Relaxed structures: amorphous SiO2/HfO2 with an oxide layer of 50% Al and 50% Sm

Each slab has the added oxide between SiO2 below and HfO2 above. Learned potentials melted, quenched and relaxed it. DFT then relaxed only its middle, for up to 12 steps.

A slab (Al4Hf24O108Si24Sm4), relaxed in r2SCAN:
164
Lattice="10.5 0 0 0 10.5 0 0 0 29" pbc="T T F"
O 10.183 8.895 5.218
O 0.717 1.18 5.441
O 9.416 6.224 5.489
O 10.373 3.712 5.567
O 7.665 4.291 5.838
O 4.187 0.811 5.936
Si 0.645 10.102 5.913
O 5.076 3.48 5.981
Si 9.2 7.764 5.984
O 7.568 8.087 6.037
O 2.51 2.918 6.118
Si 9.216 4.729 6.143
O 2.205 9.547 6.069
Si 0.905 2.618 6.243
O 4.89 8.663 6.391
Si 3.995 2.358 6.51
O 5.842 6.102 6.548
Si 6.223 4.49 6.586
Si 3.746 9.859 6.609
Si 6.169 7.696 6.846
O 10.27 10.38 7.246
O 9.73 7.758 7.519
O 9.373 4.705 7.773
O 0.59 2.769 7.863
O 4.166 2.169 8.13
O 6.368 3.982 8.114
O 3.679 10.112 8.229
Si 9.988 9.17 8.26
O 6.127 0.39 8.411
O 8.255 1.774 8.362
O 6.428 7.874 8.47
Si 10.389 3.931 8.785
Si 4.596 0.791 8.892
O 0.977 9.071 8.88
O 8.571 9.499 8.937
Si 7.661 0.351 8.981
O 1.006 4.883 9.433
Si 6.273 4.466 9.631
Si 8.248 2.401 9.891
O 6.994 5.863 9.946
Si 6.498 7.404 10.039
O 9.618 3.234 10.057
O 4.734 4.528 10.114
O 7.9 0.93 10.535
O 4.494 0.995 10.46
O 7.041 3.314 10.459
Si 1.175 8.622 10.45
O 1.728 7.098 10.565
O 7.567 8.298 10.811
Si 1.366 5.564 10.86
O 5.196 7.477 11.036
O 10.177 8.693 11.098
O 2.173 9.627 11.172
Si 4.161 4.416 11.614
O 2.593 4.734 11.558
O 0.125 5.359 11.855
Si 8.765 8.526 11.863
O 0.695 1.115 11.995
Si 4.57 1.321 12.035
O 4.611 2.972 12.242
Si 1.813 0.086 12.472
O 5.939 0.7 12.62
O 4.967 5.428 12.627
Si 4.863 7.114 12.621
O 8.854 7.193 12.749
O 8.368 9.821 12.734
O 3.276 0.809 12.797
O 8.46 4.503 12.905
Si 9.482 5.727 12.994
O 3.445 7.649 13.069
Sm 10.218 2.673 13.155
Si 7.354 0.386 13.412
O 8.067 1.804 13.674
O 5.956 7.623 13.739
O 1.512 9.622 13.726
Sm 6.597 3.611 13.915
O 10.241 5.707 14.393
Al 2.642 8.493 14.404
O 1.052 2.251 14.638
O 6.867 10.195 14.805
Al 5.632 8.951 14.859
O 5.194 2.525 15.235
O 3.978 9.328 15.304
O 1.868 7.305 15.446
O 4.509 5.954 15.695
O 7.355 4.595 15.78
O 8.315 7.364 15.815
Sm 2.667 2.546 15.974
Hf 6.456 6.344 16.009
Hf 10.274 6.901 15.992
Al 2.847 6.031 16.239
O 1.725 4.664 16.299
O 5.977 8.407 16.532
Al 5.622 1.875 16.766
O 10.374 8.771 16.772
Sm 8.153 9.451 17.037
O 4.098 1.103 17.16
Hf 4.527 9.682 17.451
O 6.407 0.435 17.643
O 1.691 1.198 17.62
O 9.987 6.029 17.768
O 6.343 2.99 17.916
O 6.533 5.925 17.911
O 9.576 0.519 17.991
O 9.76 3.499 17.98
O 2.577 6.312 17.974
O 2.744 9.106 18.044
Hf 0.83 9.964 18.119
Hf 7.929 4.326 18.213
O 2.971 3.466 18.294
Hf 1.183 4.54 18.36
O 8.071 8.171 18.957
O 4.888 8.485 19.115
Hf 2.635 1.839 19.346
Hf 9.76 1.935 19.446
Hf 6.473 1.582 19.505
Hf 6.278 7.094 19.527
Hf 9.765 7.129 19.514
Hf 2.916 7.479 19.469
O 0.829 8.356 19.482
O 7.983 3.027 19.74
O 0.984 3.047 19.767
O 4.513 0.899 19.869
O 8.077 5.721 19.904
O 0.984 0.518 19.955
O 8.012 0.509 20.015
O 0.956 5.809 19.961
O 4.509 6.117 19.991
O 2.762 1.779 21.595
O 6.261 1.776 21.596
O 9.768 1.781 21.597
O 2.76 7.028 21.594
O 6.265 7.025 21.592
O 9.772 7.03 21.595
O 2.759 4.501 21.792
O 6.261 4.498 21.789
O 9.762 4.501 21.788
O 6.262 9.748 21.789
O 2.763 9.751 21.795
O 9.764 9.751 21.794
Hf 1.013 0.366 22.081
Hf 4.511 0.364 22.08
Hf 8.011 0.363 22.081
Hf 1.011 5.618 22.078
Hf 4.509 5.613 22.074
Hf 8.011 5.613 22.076
Hf 2.758 3.028 23.181
Hf 6.259 3.027 23.18
Hf 9.762 3.03 23.181
Hf 2.763 8.277 23.181
Hf 6.262 8.275 23.178
Hf 9.765 8.279 23.183
O 4.513 6.98 23.547
O 8.013 6.982 23.547
O 1.012 1.736 23.554
O 4.51 1.731 23.554
O 8.008 1.732 23.552
O 1.008 4.178 23.607
O 4.51 4.173 23.602
O 8.01 4.174 23.603
O 1.012 6.984 23.554
O 1.014 9.427 23.611
O 4.514 9.421 23.605
O 8.01 9.423 23.606

A slab (Al4Hf24O108Si24Sm4), relaxed in r2SCAN:
164
Lattice="10.5 0 0 0 10.5 0 0 0 29" pbc="T T F"
O 1.71 0.561 5.256
O 2.025 3.406 5.383
O 2.77 6.049 5.646
O 9.518 6.581 5.636
O 8.828 3.955 5.694
O 10.242 9.147 5.73
O 4.935 7.755 5.759
O 2.35 8.626 5.764
Si 1.447 2 5.977
O 10.325 1.927 6.1
Si 1.227 9.735 6.099
O 7.623 1.511 6.204
Si 3.375 7.465 6.214
O 7.717 8.217 6.31
Si 2.111 4.739 6.36
Si 9.323 7.994 6.418
Si 8.882 2.516 6.471
Si 9.522 5.212 6.478
Si 6.15 8.318 6.73
O 5.924 9.937 6.823
O 0.576 4.932 6.858
Si 6.875 0.625 7.371
O 2.175 1.933 7.434
O 3.033 4.495 7.655
O 1.116 10.161 7.689
O 8.635 5.38 7.846
O 3.365 7.484 7.84
O 9.944 7.774 7.924
O 8.842 2.826 8.069
O 5.944 7.46 8.11
O 8.086 10.448 8.216
O 5.98 1.523 8.363
Si 1.67 0.915 8.586
Si 8.258 4.146 8.821
Si 4.543 7.228 8.929
O 6.67 3.954 9.044
O 3.008 0.109 9.158
Si 3.296 4.511 9.234
Si 0.025 7.907 9.442
Si 5.731 2.663 9.506
O 4.187 3.191 9.578
O 4.293 5.771 9.579
O 1.553 8.345 9.565
Si 8.154 9.808 9.718
O 1.054 1.542 9.942
O 1.793 4.644 9.878
O 9.339 4.327 9.994
O 9.546 9.082 10.04
O 4.118 8.363 10.072
Si 2.763 9.294 10.087
O 10.468 6.531 10.313
Si 0.28 4.93 10.47
O 7.006 9.805 10.707
O 6.226 2.08 10.92
Si 1.745 1.192 11.438
O 2.078 10.011 11.425
O 8.745 2.307 11.668
O 0.33 4.184 11.909
O 3.018 1.694 12.202
Si 7.197 2.498 12.156
O 0.514 1.563 12.498
Si 10.022 2.878 12.51
O 6.909 4.008 12.539
O 7.069 1.5 13.508
O 0.991 8.778 13.807
Sm 2.584 0.059 13.937
O 9.428 3.489 13.893
Sm 7.565 5.611 13.86
O 8.984 9.981 13.944
O 6.23 9.636 13.968
Si 7.511 0.087 14.277
O 9.169 7.364 14.29
O 3.752 8.59 14.282
Si 10.007 8.764 14.379
O 5.997 7.248 14.847
Si 5.253 8.71 14.882
O 6.083 4.615 15.209
O 3.778 1.428 15.45
O 0.489 5.67 15.621
Sm 2.197 7.269 15.611
Sm 5.88 2.391 15.712
O 1.045 2.802 15.834
Hf 9.987 3.826 15.806
O 1.35 0.255 15.858
O 7.457 0.429 15.855
O 8.403 5.594 16.005
Al 5.496 6.037 15.995
O 10.333 8.547 16.049
Al 9.675 6.802 16.075
O 3.829 5.857 16.294
Al 2.342 1.788 16.427
O 5.031 9.235 16.395
O 8.011 3.072 16.458
O 2.357 8.563 17.451
O 2.917 3.126 17.613
Hf 0.61 9.983 17.574
O 5.687 3.729 17.735
Hf 7.594 4.591 17.666
O 6.104 6.268 17.671
O 9.676 1.116 17.834
O 5.818 1.161 17.805
Hf 7.749 0.158 17.921
O 9.726 4.104 17.937
O 9.928 6.601 17.869
O 2.473 0.685 18.002
O 2.105 5.857 18.141
Hf 4.362 10.122 18.083
Hf 3.888 4.8 18.164
O 9.057 9.175 18.183
Al 0.519 5.173 18.619
O 6.416 9.243 18.659
Hf 2.365 7.578 19.31
Hf 9.641 2.449 19.385
Hf 5.871 2.459 19.447
O 7.694 3.555 19.424
Hf 5.9 7.471 19.374
O 4.095 8.681 19.423
O 0.785 8.851 19.405
Hf 2.471 2.22 19.463
O 0.929 3.629 19.523
Hf 9.534 7.717 19.457
O 4.212 6.223 19.75
O 7.731 1.066 19.772
O 4.148 3.545 19.798
O 7.734 6.649 19.822
O 4.283 0.974 19.862
O 0.705 1.14 19.939
O 0.587 6.332 19.998
O 2.459 2.236 21.545
O 9.453 2.24 21.539
O 2.467 7.484 21.541
O 5.974 7.491 21.544
O 9.458 7.485 21.536
O 5.959 2.243 21.551
O 2.464 4.957 21.741
O 5.963 4.963 21.747
O 9.463 4.957 21.737
O 2.466 10.209 21.733
O 5.964 10.213 21.74
O 9.46 10.212 21.73
Hf 0.712 0.824 22.018
Hf 4.214 0.827 22.031
Hf 7.712 0.831 22.025
Hf 0.713 6.07 22.023
Hf 4.214 6.075 22.03
Hf 7.716 6.079 22.026
Hf 2.459 3.486 23.133
Hf 5.961 3.493 23.137
Hf 9.459 3.487 23.129
Hf 2.465 8.738 23.123
Hf 5.969 8.74 23.129
Hf 9.464 8.739 23.119
O 0.704 2.19 23.494
O 4.207 2.193 23.507
O 7.712 2.197 23.503
O 0.713 7.442 23.489
O 4.219 7.443 23.5
O 7.723 7.447 23.502
O 0.715 9.884 23.544
O 0.711 4.633 23.557
O 4.208 4.636 23.561
O 7.713 4.641 23.558
O 4.214 9.884 23.553
O 7.717 9.89 23.551

A slab (Al4Hf24O108Si24Sm4), relaxed in r2SCAN:
164
Lattice="10.5 0 0 0 10.5 0 0 0 29" pbc="T T F"
O 8.546 9.016 5.343
O 9.991 1.163 5.54
O 8.214 6.169 5.573
O 1.482 3.083 5.968
O 9.409 3.753 5.986
Si 7.879 7.685 6.106
Si 9.007 10.452 6.095
O 6.736 4.058 6.169
O 7.59 0.715 6.311
Si 10.462 2.546 6.329
O 2.165 5.665 6.252
O 6.249 7.796 6.262
Si 8.198 4.75 6.416
O 4.088 3.887 6.589
O 3.49 7.952 6.555
Si 2.477 4.132 6.736
O 5.176 10.099 6.778
Si 4.969 8.501 7
Si 2.273 7.023 7.15
Si 5.566 3.624 7.217
O 0.841 7.789 7.199
Si 6.334 0.602 7.33
O 9.816 9.944 7.42
O 5.664 2.043 7.53
O 8.616 7.689 7.544
O 10.492 2.224 7.912
Si 10.016 8.405 7.92
O 8.33 4.993 8.032
O 2.137 4.033 8.321
O 5.89 4.426 8.616
O 4.992 8.235 8.589
O 6.987 0.029 8.695
O 2.608 6.528 8.675
Si 7.31 4.896 9.296
Si 0.245 1.682 9.418
Si 1.945 5.242 9.392
O 10.2 8.413 9.5
O 1.642 0.897 9.709
O 9.603 0.608 9.809
O 0.345 5.307 9.793
Si 4.531 8.62 10.114
O 2.962 9.129 10.1
O 8.294 3.947 10.23
O 6.979 6.157 10.187
Si 6.95 10.443 10.353
Si 9.72 9.62 10.461
O 0.014 2.838 10.588
O 5.48 9.831 10.63
Si 9.85 4.357 10.664
O 2.859 5.146 10.678
Si 2.012 10.222 10.813
O 8.172 9.382 10.871
O 7.215 1.282 11.179
O 4.708 7.42 11.167
O 0.545 9.722 11.43
Al 5.906 6.271 11.51
O 2.832 2.813 11.658
Si 3.259 4.337 11.988
O 2.819 0.252 12.098
O 4.946 4.663 12.085
O 9.627 4.783 12.194
Sm 8.589 2.235 12.537
Si 2.826 1.684 12.851
O 6.883 5.782 12.975
O 2.596 4.86 13.312
O 6.702 9.263 13.257
Si 5.972 4.486 13.431
O 4.152 2.042 13.643
O 6.799 3.127 13.562
O 8.968 7.796 13.73
O 1.491 1.749 13.813
O 9.049 0.051 13.904
Hf 8.994 5.738 14.021
Si 8.189 9.166 13.955
O 9.531 3.636 14.444
Si 5.819 9.16 14.643
O 4.974 7.798 14.74
O 5.154 4.684 14.804
Sm 1.524 3.918 14.949
O 0.171 6.041 15.066
O 5.126 10.438 15.212
Sm 0.422 0.276 15.359
Sm 5.249 2.131 15.438
O 7.362 9.042 15.504
O 7.823 5.548 15.617
O 2.596 5.866 16.043
Hf 4.66 6.275 15.955
Al 9.27 3.133 16.081
Al 1.2 6.987 16.074
O 1.491 8.718 16.057
O 3.157 2.725 16.224
O 0.324 2.336 16.399
O 7.885 2.182 16.467
O 6.16 7.018 17.219
O 9.337 10.294 17.21
O 9.384 4.343 17.372
O 1.341 0.381 17.545
O 4.345 4.84 17.521
Hf 7.744 5.657 17.605
O 3.679 7.49 17.566
O 8.816 7.459 17.61
Hf 7.698 9.208 17.567
O 3.788 0.366 17.676
O 6.736 0.593 17.79
O 6.789 3.779 17.845
Hf 2.351 2.139 17.889
O 1.126 6.767 17.933
Hf 2.5 9.214 17.869
Al 2.683 5.637 17.967
Si 7.37 2.168 18.085
O 1.646 4.176 18.238
Hf 10.27 0.325 18.944
Hf 10.325 3.816 19.045
O 6.194 9.039 19.012
Hf 5.135 0.357 19.126
O 8.757 2.154 19.099
Hf 5.066 7.342 19.078
Hf 10.137 7.516 19.114
Hf 5.194 4.044 19.157
O 0.945 9.118 19.215
O 0.772 2.057 19.363
O 6.184 2.17 19.393
O 6.321 5.745 19.413
O 3.665 2.333 19.46
O 9.212 5.654 19.524
O 8.873 9.23 19.521
O 3.536 5.78 19.605
O 3.703 9.147 19.591
O 4.791 0.439 21.194
O 10.043 0.441 21.202
O 4.79 3.943 21.195
O 10.04 3.944 21.202
O 4.792 7.441 21.194
O 10.043 7.44 21.201
O 2.264 0.446 21.393
O 7.516 0.448 21.393
O 2.262 3.946 21.391
O 7.515 3.947 21.394
O 2.265 7.445 21.392
O 7.516 7.447 21.395
Hf 3.378 2.197 21.678
Hf 8.63 2.197 21.685
Hf 3.379 5.696 21.679
Hf 8.63 5.697 21.687
Hf 3.38 9.195 21.679
Hf 8.631 9.197 21.686
Hf 0.795 0.445 22.786
Hf 6.043 0.445 22.779
Hf 0.795 3.945 22.785
Hf 6.043 3.945 22.779
Hf 0.795 7.445 22.785
Hf 6.043 7.446 22.78
O 4.748 2.194 23.149
O 1.941 2.197 23.206
O 7.189 2.196 23.207
O 9.999 2.197 23.158
O 1.943 5.695 23.205
O 4.75 5.697 23.15
O 7.19 5.695 23.207
O 10 5.697 23.161
O 1.942 9.197 23.205
O 4.75 9.193 23.152
O 7.189 9.198 23.206
O 10.001 9.193 23.159

A slab (Al4Hf24O108Si24Sm4), relaxed in r2SCAN:
164
Lattice="10.5 0 0 0 10.5 0 0 0 29" pbc="T T F"
O 1.194 2.421 5.273
O 9.444 0.815 5.632
O 3.773 2.955 5.698
O 1.853 4.984 5.655
O 1.628 7.661 5.75
O 5.391 8.342 5.907
O 7.312 9.922 5.931
O 5.031 0.62 6.047
Si 2.246 3.444 5.99
O 3.962 6.274 5.977
Si 0.433 1.247 6.094
O 1.341 10.381 6.051
O 9.752 8.802 6.221
Si 2.404 6.354 6.345
O 6.418 5.698 6.478
Si 0.856 8.887 6.489
Si 5.823 9.786 6.52
Si 8.786 10.09 6.484
Si 4.861 2.137 6.605
O 6.269 3.005 6.617
Si 5.295 6.881 6.62
Si 6.443 4.4 7.47
O 0.125 1.775 7.598
O 2.088 3.343 7.589
O 2.34 6.485 7.974
O 1.108 8.76 8.086
O 5.719 9.681 8.149
O 8.699 10.322 8.099
O 4.353 1.982 8.156
O 5.27 7.155 8.222
O 5.158 4.375 8.465
O 7.704 4.504 8.501
Si 0.986 2.712 8.578
Si 1.553 7.498 8.988
Si 5.941 8.342 9.078
O 0.121 3.906 9.225
Si 4.433 3.158 9.256
O 7.539 8.249 9.312
O 0.308 6.65 9.49
Si 8.273 9.711 9.58
O 1.452 1.722 9.764
O 3.168 3.808 10.095
Si 7.753 4.52 10.151
Si 0.042 5.213 10.209
O 2.585 7.786 10.184
O 7.113 0.055 10.413
O 5.173 8.623 10.46
O 4.968 2.413 10.646
O 9.007 5.399 10.65
O 9.521 9.564 10.59
O 8.127 3.022 10.685
O 6.437 5.074 10.873
Si 3.9 7.997 11.134
Si 1.24 1.488 11.346
Si 3.701 3.07 11.51
O 1.038 5.118 11.483
O 4.147 6.502 11.719
O 1.174 10.425 11.659
O 10.392 2.215 11.919
Si 6.928 0.06 12.048
Si 10.411 9.435 11.979
O 2.549 2.098 12.103
Si 8.795 2.508 12.057
O 0.431 7.915 12.133
Al 5.361 5.297 12.189
Hf 1.899 6.691 12.321
O 3.188 8.684 12.372
O 7.946 1.235 12.515
O 4.242 4.054 12.627
O 7.331 9.188 12.726
O 5.549 0.428 12.993
O 8.681 3.518 13.34
O 9.818 9.891 13.388
O 6.48 5.425 13.684
O 2.312 6.459 14.145
Al 8.384 9.318 14.223
Al 7.235 3.868 14.312
O 8.177 7.49 14.288
O 6.093 2.615 14.384
Sm 3.923 9.262 14.361
Si 5.969 1.043 14.516
Si 6.764 6.824 14.578
O 5.311 7.53 14.725
O 7.292 0.207 15.051
Sm 10.168 3.195 15.297
O 4.816 0.547 15.535
O 10.298 5.425 15.45
O 2.442 10.056 15.686
O 7.956 3.927 15.889
Hf 1.732 5.731 15.913
O 9.067 9.229 15.971
O 1.777 3.688 16.143
O 6.906 6.499 16.169
O 9.583 1.402 16.442
Sm 9.177 7.005 16.566
O 3.548 6.329 16.743
Al 5.199 6.899 16.679
O 1.007 7.543 16.755
Sm 0.563 10.027 16.881
Hf 8.067 0.291 17.112
Hf 3.502 0.349 17.293
O 4.708 8.525 17.36
O 1.81 1.406 17.72
O 4.233 2.23 17.751
Hf 7.377 3.995 17.819
O 5.796 5.305 17.827
O 6.997 1.942 17.9
O 1.609 5.358 18.038
O 7.221 9.043 18.041
Hf 2.343 3.263 18.173
O 9.099 4.723 18.314
Hf 2.507 7.504 18.287
O 2.258 9.423 18.325
O 9.417 10.231 18.573
O 9.503 7.258 18.896
O 4.429 0.118 19.134
Hf 5.507 8.868 19.263
Hf 5.479 1.851 19.37
Hf 0.172 5.457 19.454
O 4.19 7.158 19.494
O 3.816 3.739 19.6
Hf 4.938 5.289 19.612
Hf 8.56 8.783 19.611
O 1.154 3.685 19.83
O 6.521 3.743 19.817
O 1.43 7.044 19.939
O 6.757 0.102 19.987
O 6.865 7.44 19.985
O 0.133 1.937 21.559
O 5.383 1.936 21.56
O 0.132 5.439 21.557
O 5.381 5.439 21.559
O 0.132 8.939 21.557
O 5.381 8.936 21.558
O 2.661 1.93 21.755
O 7.91 1.931 21.756
O 2.66 5.428 21.754
O 7.911 5.429 21.757
O 2.66 8.93 21.754
O 7.91 8.93 21.754
Hf 1.547 0.18 22.043
Hf 6.797 0.179 22.042
Hf 1.548 3.68 22.043
Hf 6.798 3.681 22.044
Hf 1.548 7.18 22.041
Hf 6.798 7.18 22.043
Hf 4.133 1.929 23.145
Hf 9.384 1.93 23.144
Hf 4.133 5.429 23.144
Hf 9.384 5.43 23.143
Hf 4.133 8.928 23.142
Hf 9.383 8.93 23.143
O 0.179 0.185 23.516
O 5.429 0.181 23.515
O 0.179 3.685 23.513
O 5.428 3.684 23.515
O 0.179 7.185 23.514
O 5.428 7.184 23.516
O 2.988 0.179 23.569
O 8.238 0.18 23.567
O 2.987 3.679 23.569
O 8.238 3.68 23.571
O 2.988 7.178 23.567
O 8.239 7.18 23.568

A slab (Al4Hf24O108Si24Sm4), relaxed in r2SCAN:
164
Lattice="10.5 0 0 0 10.5 0 0 0 29" pbc="T T F"
O 4.05 3.231 5.281
O 6.595 4.036 5.354
O 1.349 4.02 5.534
O 7.47 6.649 5.544
O 6.12 1.372 5.691
O 5.039 7.69 5.699
O 3.249 5.728 5.764
Si 5.555 2.891 5.866
O 6.96 9.418 5.901
Si 2.902 4.169 6.014
O 9.084 4.483 5.952
Si 7.578 5.099 6.118
Si 6.583 7.89 6.181
O 8.576 0.774 6.372
Si 0.034 3.964 6.518
Si 3.808 7.034 6.528
Si 7.029 0.372 6.627
O 2.605 8.134 6.638
O 0.008 2.388 6.906
O 0.534 10.145 6.87
Si 9.966 0.881 7.183
O 5.448 2.96 7.472
Si 1.488 8.949 7.524
O 2.979 3.756 7.605
O 0.316 5.029 7.71
O 6.995 5.216 7.654
O 6.71 7.757 7.805
O 4.504 6.445 7.902
O 0.514 7.755 8.08
O 6.599 0.377 8.252
Si 4.164 3.02 8.429
Si 6.077 6.374 8.372
O 2.411 9.719 8.609
O 9.461 0.794 8.712
Si 0.559 6.25 8.721
O 3.743 1.508 8.838
O 1.324 1.574 9.283
O 2.062 5.976 9.272
Si 2.591 0.583 9.445
O 4.115 4.018 9.746
Si 6.733 0.792 9.812
O 7.322 2.335 9.773
Si 10.356 1.449 9.919
O 9.979 6.225 9.889
O 6.123 6.163 9.956
O 9.794 2.913 10.285
Si 2.983 5.128 10.318
O 7.708 10.137 10.505
O 5.466 0.843 10.754
Si 8.267 3.161 10.765
O 8.046 4.756 10.869
O 2.661 0.19 11.05
Si 8.92 6.125 11.058
O 3.834 6.325 11.07
O 8.132 7.534 11.119
O 5.687 8.411 11.107
Si 5.33 6.833 11.205
O 0.061 0.618 11.315
O 2.05 4.411 11.381
Si 7.249 8.889 11.402
Si 1.448 0.503 12.177
O 8.057 2.428 12.218
Sm 4.377 1.568 12.506
O 9.631 5.918 12.511
O 5.815 6.459 12.791
O 2.079 1.803 12.87
O 7.276 9.136 13.007
O 1.246 9.808 13.246
O 4.38 3.641 13.302
Sm 1.973 4.029 13.475
Si 8.651 2.858 13.653
O 10.231 3.19 13.764
O 7.938 4.339 13.946
Al 4.887 5.194 13.88
Si 8.895 5.648 13.922
Al 6.582 7.742 13.888
O 3.348 5.999 13.962
O 4.378 0.308 14.276
O 8.072 6.968 14.405
Si 0.957 9.225 14.733
O 1.119 7.592 14.813
O 8.283 1.905 14.898
O 9.952 5.54 15.132
O 9.867 9.29 15.14
O 5.891 8.635 15.19
Al 2.562 6.659 15.339
O 5.782 5.297 15.38
Sm 7.77 10.207 15.45
O 1.93 9.81 15.887
Hf 4.381 9.796 15.861
O 1.948 5.136 16.019
Sm 10.116 3.403 16.121
Hf 9.592 7.374 16.106
O 3.452 7.89 16.328
O 1.24 2.055 16.359
O 5.969 0.419 16.835
Hf 6.717 4.923 17.011
O 8.065 8.505 17.004
O 8.325 6.104 17.239
O 0.329 7.661 17.543
O 8.62 0.546 17.555
O 8.24 3.381 17.553
Al 1.944 4.959 17.753
Hf 2.029 8.577 17.773
O 3.471 10.423 17.75
O 5.696 3.394 17.879
Hf 7.023 1.719 18.027
Hf 1.846 1.457 18.064
O 2.801 3.413 18.128
O 0.289 4.516 18.194
O 5.893 6.194 18.319
O 2.595 6.551 18.312
Hf 7.568 7.533 18.623
O 0.901 10.11 18.564
O 0.227 1.955 19.141
O 5.751 8.591 19.133
Hf 9.598 0.132 19.258
Hf 9.412 3.675 19.346
Hf 4.336 3.2 19.375
Hf 4.288 6.898 19.357
Hf 4.622 10.26 19.415
O 5.689 1.441 19.498
O 3.168 8.675 19.719
O 3.177 1.541 19.831
O 8.288 1.785 19.793
O 8.272 5.21 19.842
O 8.519 8.875 19.767
O 3.751 5.069 19.925
O 4.389 3.434 21.483
O 9.638 3.435 21.478
O 4.387 6.932 21.477
O 9.636 6.933 21.471
O 4.392 10.437 21.483
O 9.64 10.438 21.476
O 1.859 3.435 21.677
O 7.108 3.432 21.676
O 1.855 6.935 21.666
O 7.106 6.934 21.666
O 1.862 10.437 21.677
O 7.109 10.433 21.673
Hf 2.975 1.686 21.967
Hf 8.224 1.684 21.96
Hf 2.972 5.186 21.961
Hf 8.223 5.184 21.955
Hf 2.973 8.684 21.958
Hf 8.223 8.683 21.953
Hf 0.384 3.434 23.066
Hf 5.636 3.433 23.068
Hf 0.384 6.934 23.058
Hf 5.636 6.932 23.061
Hf 0.386 10.433 23.064
Hf 5.637 10.431 23.067
O 4.338 1.687 23.447
O 9.587 1.686 23.438
O 4.337 5.187 23.438
O 9.585 5.189 23.434
O 4.339 8.682 23.433
O 9.588 8.685 23.428
O 1.529 1.685 23.491
O 6.781 1.681 23.487
O 1.528 5.187 23.485
O 6.781 5.185 23.483
O 1.53 8.681 23.483
O 6.782 8.68 23.483

A slab (Al4Hf24O108Si24Sm4), relaxed in r2SCAN:
164
Lattice="10.5 0 0 0 10.5 0 0 0 29" pbc="T T F"
O 5.556 5.339 5.312
O 2.915 6.08 5.339
O 4.749 7.971 5.433
O 3.831 10.454 5.352
O 6.627 9.704 5.456
O 1.243 9.675 5.587
Si 4.431 6.442 5.818
O 7.293 3.114 5.865
O 9.223 9.119 5.855
Si 5.069 9.499 5.892
O 1.045 4.351 5.973
O 0.517 7.113 5.971
Si 2.395 0.167 6.15
O 1.891 1.73 6.205
Si 1.555 5.878 6.229
O 9.864 2.401 6.276
Si 6.113 4.17 6.311
Si 0.204 8.68 6.363
Si 7.862 9.688 6.532
Si 0.844 2.901 6.709
Si 8.362 2.306 6.842
O 4.822 3.277 6.783
O 8.015 0.734 7.021
O 4.457 6.346 7.432
O 5.171 9.845 7.491
O 6.718 4.893 7.65
O 2.683 10.059 7.637
O 7.599 8.615 7.748
O 1.917 5.953 7.81
O 0.293 8.938 7.97
O 8.348 3.036 8.313
O 0.941 3.118 8.323
Si 4.509 2.993 8.363
Si 3.371 5.82 8.495
Si 4.021 10.445 8.472
O 3.85 1.557 8.562
Si 7.117 3.914 8.893
O 3.652 4.265 8.912
O 5.882 2.917 9.208
O 0.656 0.672 9.348
Si 7.915 8.624 9.404
Si 0.348 9.583 9.415
Si 0.755 2.251 9.689
O 3.378 6.903 9.708
O 3.972 9.614 9.832
O 7.827 7.101 9.896
O 9.326 9.299 9.906
O 1.5 8.806 10.222
O 7.511 4.603 10.263
Si 3.047 8.343 10.384
O 6.887 9.433 10.417
O 2.056 2.58 10.607
O 9.971 2.657 10.591
O 9.811 5.734 10.912
Si 8.185 5.914 10.943
O 8.009 1.101 11.394
O 1.765 5.073 11.646
Si 2.386 3.589 11.828
Si 7.167 10.293 11.77
Si 9.374 1.844 11.872
O 3.477 8.331 11.911
O 3.995 3.544 12.081
Si 0.374 5.803 12.117
O 5.683 0.296 12.29
O 10.492 0.726 12.3
O 0.645 7.385 12.432
O 7.681 5.97 12.46
Al 4.25 9.659 12.656
O 3.292 0.645 12.847
O 7.89 9.484 13.022
O 9.041 2.768 13.118
Hf 4.737 2.114 13.177
O 1.728 2.952 13.191
O 10.352 5.118 13.494
Hf 1.409 0.877 13.606
Si 0.811 7.966 13.922
Sm 8.103 4.448 14.002
O 4.854 8.96 14.092
O 1.439 9.431 14.1
O 6.314 2.79 14.397
Si 8.516 9.23 14.496
O 9.757 8.111 14.568
O 1.608 6.833 14.756
O 3.889 2.237 14.957
Sm 1.012 4.043 15.09
O 9.002 0.041 15.294
O 0.709 1.727 15.294
O 7.474 8.427 15.52
Al 5.447 2.098 15.79
Hf 5.529 8.939 15.815
O 5.495 0.382 16.055
O 9.301 4.61 16.055
Al 2.491 6.623 16.208
O 2.992 4.924 16.336
O 3.928 7.639 16.461
Hf 10.172 0.844 16.784
Sm 9.404 7.549 17.029
O 1.095 6.693 17.339
O 5.444 2.72 17.476
O 1.462 0.705 17.686
O 10.176 9.481 17.683
O 10.12 2.649 17.773
Al 9.216 4.184 17.776
O 5.667 5.972 17.897
Hf 4.117 4.378 17.998
O 5.427 9.226 17.962
Sm 3.751 0.63 18.135
O 2.874 2.948 18.445
O 9.34 5.819 18.526
Hf 4.209 7.572 18.496
O 7.675 0.782 18.713
O 7.735 3.986 18.749
O 2.825 8.923 18.703
O 7.792 7.878 18.754
O 3.051 5.913 18.949
Hf 1.187 2.265 19.34
Hf 6.58 2.412 19.296
Hf 0.962 6.042 19.271
Hf 7.054 6.007 19.312
Hf 6.825 9.586 19.344
Hf 1.068 9.697 19.3
O 5.376 0.747 19.817
O 5.345 4.139 19.796
O 0.406 4.178 19.804
O 2.452 0.732 19.905
O 10.373 0.759 19.889
O 5.575 7.637 19.944
O 0.264 7.801 19.85
O 1.34 2.476 21.474
O 6.59 2.476 21.472
O 1.341 5.976 21.476
O 6.591 5.978 21.474
O 1.344 9.471 21.478
O 6.592 9.474 21.474
O 4.064 2.484 21.668
O 9.313 2.475 21.666
O 4.062 5.987 21.669
O 9.314 5.979 21.67
O 4.064 9.482 21.669
O 9.315 9.476 21.669
Hf 5.179 0.732 21.955
Hf 10.429 0.727 21.956
Hf 5.178 4.235 21.956
Hf 10.429 4.227 21.956
Hf 5.181 7.733 21.958
Hf 10.433 7.728 21.961
Hf 2.593 2.482 23.058
Hf 7.841 2.475 23.056
Hf 2.593 5.983 23.061
Hf 7.844 5.977 23.059
Hf 2.596 9.48 23.062
Hf 7.845 9.476 23.059
O 1.298 0.732 23.431
O 6.546 0.73 23.43
O 1.297 4.233 23.431
O 6.547 4.231 23.43
O 1.302 7.727 23.437
O 6.552 7.728 23.432
O 3.739 0.734 23.48
O 8.989 0.726 23.48
O 3.74 4.234 23.482
O 8.989 4.225 23.479
O 3.745 7.735 23.488
O 8.993 7.728 23.486
